Relaxed surfaces of Ni5Sb4O15 (P21)

Miller indices refer to the conventional cell with roughly a = 11.3 Å, b = 10.2 Å, c = 5.3 Å, beta = 110.7°. A slab's termination, or an adsorbate's site, needn't be the most stable one. Unless it was free, the lattice is the bulk crystal's, which may come from another functional.

A (100) slab with OH added as an adsorbate (1 H, 10 Ni, 31 O and 8 Sb atoms, net moment 1 μB), relaxed in r2SCAN with the first 32 atoms held:
50
Lattice="5.3189 0 0 0 9.9424 0 0 0 23.9705" pbc="T T F"
O 3.959 0.517 5.997
O 4.075 4.242 6.02
O 4.801 7.512 6.219
Ni 5.075 2.574 6.482
Ni 0.234 5.587 6.633
O 1.072 1.076 6.674
Sb 0.105 9.232 6.69
O 1.134 3.8 6.846
O 2.027 6.145 7.104
O 1.911 8.812 7.422
Sb 2.83 4.419 7.488
Sb 2.792 0.653 7.62
O 3.635 2.433 7.882
Ni 3.241 7.398 7.867
O 4.376 5.669 8.236
O 4.336 9.395 8.311
O 2.325 0.789 9.52
O 2.53 4.371 9.495
O 3.208 7.368 9.886
Ni 3.512 2.509 10.133
Sb 4.126 5.621 10.245
Ni 4.035 9.254 10.342
O 4.766 1.132 10.625
O 4.8 3.838 10.591
O 0.552 6.103 10.845
O 0.519 8.809 10.88
Ni 1.284 4.283 11.128
Sb 1.192 0.649 11.225
Ni 1.806 7.48 11.337
O 2.11 2.397 11.584
O 2.994 5.761 11.95
O 2.788 9.343 11.975
O 0.96 0.663 13.206
O 0.989 4.42 13.2
O 1.702 7.435 13.543
Ni 2.08 2.433 13.643
Sb 2.522 5.601 13.85
Sb 2.497 9.346 13.97
O 3.427 3.835 14.056
O 3.301 1.19 14.288
O 4.264 6.087 14.641
O 4.215 8.82 14.629
Ni 5.113 0.623 14.794
Sb 5.185 4.292 14.945
O 0.676 2.509 14.993
Ni 0.257 7.525 14.961
O 1.263 9.236 15.442
O 1.362 5.6 15.452
O 4.489 4.187 16.743
H 5.078 3.656 17.291

A (100) slab (10 Ni, 30 O and 8 Sb atoms), relaxed in r2SCAN with the first 32 atoms held:
48
Lattice="5.3189 0 0 0 9.9424 0 0 0 23.9705" pbc="T T F"
O 3.959 0.517 5.997
O 4.075 4.242 6.02
O 4.801 7.512 6.219
Ni 5.075 2.574 6.482
Ni 0.234 5.587 6.633
O 1.072 1.076 6.674
Sb 0.105 9.232 6.69
O 1.134 3.8 6.846
O 2.027 6.145 7.104
O 1.911 8.812 7.422
Sb 2.83 4.419 7.488
Sb 2.792 0.653 7.62
O 3.635 2.433 7.882
Ni 3.241 7.398 7.867
O 4.376 5.669 8.236
O 4.336 9.395 8.311
O 2.325 0.789 9.52
O 2.53 4.371 9.495
O 3.208 7.368 9.886
Ni 3.512 2.509 10.133
Sb 4.126 5.621 10.245
Ni 4.035 9.254 10.342
O 4.766 1.132 10.625
O 4.8 3.838 10.591
O 0.552 6.103 10.845
O 0.519 8.809 10.88
Ni 1.284 4.283 11.128
Sb 1.192 0.649 11.225
Ni 1.806 7.48 11.337
O 2.11 2.397 11.584
O 2.994 5.761 11.95
O 2.788 9.343 11.975
O 0.943 0.699 13.234
O 0.98 4.425 13.159
Ni 2.076 2.426 13.604
O 1.683 7.405 13.587
Sb 2.525 5.624 13.849
O 3.406 3.841 14.05
Sb 2.489 9.39 13.982
O 3.291 1.174 14.366
O 4.186 8.772 14.622
Ni 5.084 0.616 14.837
Sb 5.212 4.261 14.78
O 4.245 6.048 14.796
Ni 0.243 7.545 14.987
O 0.517 2.541 15.25
O 1.358 5.49 15.472
O 1.244 9.213 15.45

A (100) slab (10 Ni, 30 O and 8 Sb atoms), relaxed in HSE06+D4 with the first 32 atoms held:
48
Lattice="5.3189 0 0 0 9.9424 0 0 0 23.9705" pbc="T T F"
O 3.959 0.517 5.997
O 4.075 4.242 6.02
O 4.801 7.512 6.219
Ni 5.075 2.574 6.482
Ni 0.234 5.587 6.633
O 1.072 1.076 6.674
Sb 0.105 9.232 6.69
O 1.134 3.8 6.846
O 2.027 6.145 7.104
O 1.911 8.812 7.422
Sb 2.83 4.419 7.488
Sb 2.792 0.653 7.62
O 3.635 2.433 7.882
Ni 3.241 7.398 7.867
O 4.376 5.669 8.236
O 4.336 9.395 8.311
O 2.325 0.789 9.52
O 2.53 4.371 9.495
O 3.208 7.368 9.886
Ni 3.512 2.509 10.133
Sb 4.126 5.621 10.245
Ni 4.035 9.254 10.342
O 4.766 1.132 10.625
O 4.8 3.838 10.591
O 0.552 6.103 10.845
O 0.519 8.809 10.88
Ni 1.284 4.283 11.128
Sb 1.192 0.649 11.225
Ni 1.806 7.48 11.337
O 2.11 2.397 11.584
O 2.994 5.761 11.95
O 2.788 9.343 11.975
O 0.968 0.697 13.214
O 1.029 4.418 13.154
Ni 2.129 2.427 13.572
O 1.748 7.384 13.639
Sb 2.567 5.614 13.85
O 3.467 3.856 14.005
Sb 2.512 9.396 13.965
O 3.301 1.164 14.353
O 4.194 8.758 14.566
Sb 5.25 4.269 14.738
Ni 5.1 0.619 14.817
O 4.282 6.019 14.8
Ni 0.263 7.563 14.974
O 0.496 2.585 15.287
O 1.271 9.221 15.418
O 1.399 5.437 15.452
